Relaxed crystal structures

AlHS2 (Cmc21), relaxed in r2SCAN+rVV10:
{"group": "Cmc2_1", "cell": {"a": 3.456, "b": 16.531, "c": 4.845}, "sites": [["Al", "4a", 0, 0.1908, 0], ["H", "4a", 0, 0.4347, 0.2623], ["S", "4a", 0, 0.2069, 0.5021], ["S", "4a", 0, 0.4093, 0.5266]]}

Ag2InAlSe4 (Pc), relaxed in r2SCAN+rVV10:
{"group": "Pn", "cell": {"a": 6.894, "b": 7.118, "c": 8.456, "beta": 90.29}, "sites": [["Al", "2a", 0, 0.8234, 0.125], ["In", "2a", 0.5014, 0.6767, 0.8723], ["Ag", "2a", 0.003, 0.8487, 0.6276], ["Ag", "2a", 0.5137, 0.665, 0.379], ["Se", "2a", 0.3471, 0.8126, 0.1254], ["Se", "2a", 0.3856, 0.8589, 0.6241], ["Se", "2a", 0.8789, 0.6824, 0.8886], ["Se", "2a", 0.8924, 0.6731, 0.3621]]}

Ag2InAlSe4 (P2221), relaxed in r2SCAN+rVV10:
{"group": "P222_1", "cell": {"a": 6.058, "b": 11.355, "c": 6.027}, "sites": [["Al", "2d", 0.5, 0.8816, 0.25], ["In", "2c", 0, 0.631, 0.25], ["Ag", "2c", 0, 0.1153, 0.25], ["Ag", "2d", 0.5, 0.3651, 0.25], ["Se", "2a", 0.286, 0, 0], ["Se", "2b", 0.2457, 0.5, 0], ["Se", "4e", 0.7385, 0.235, 0.9784]]}
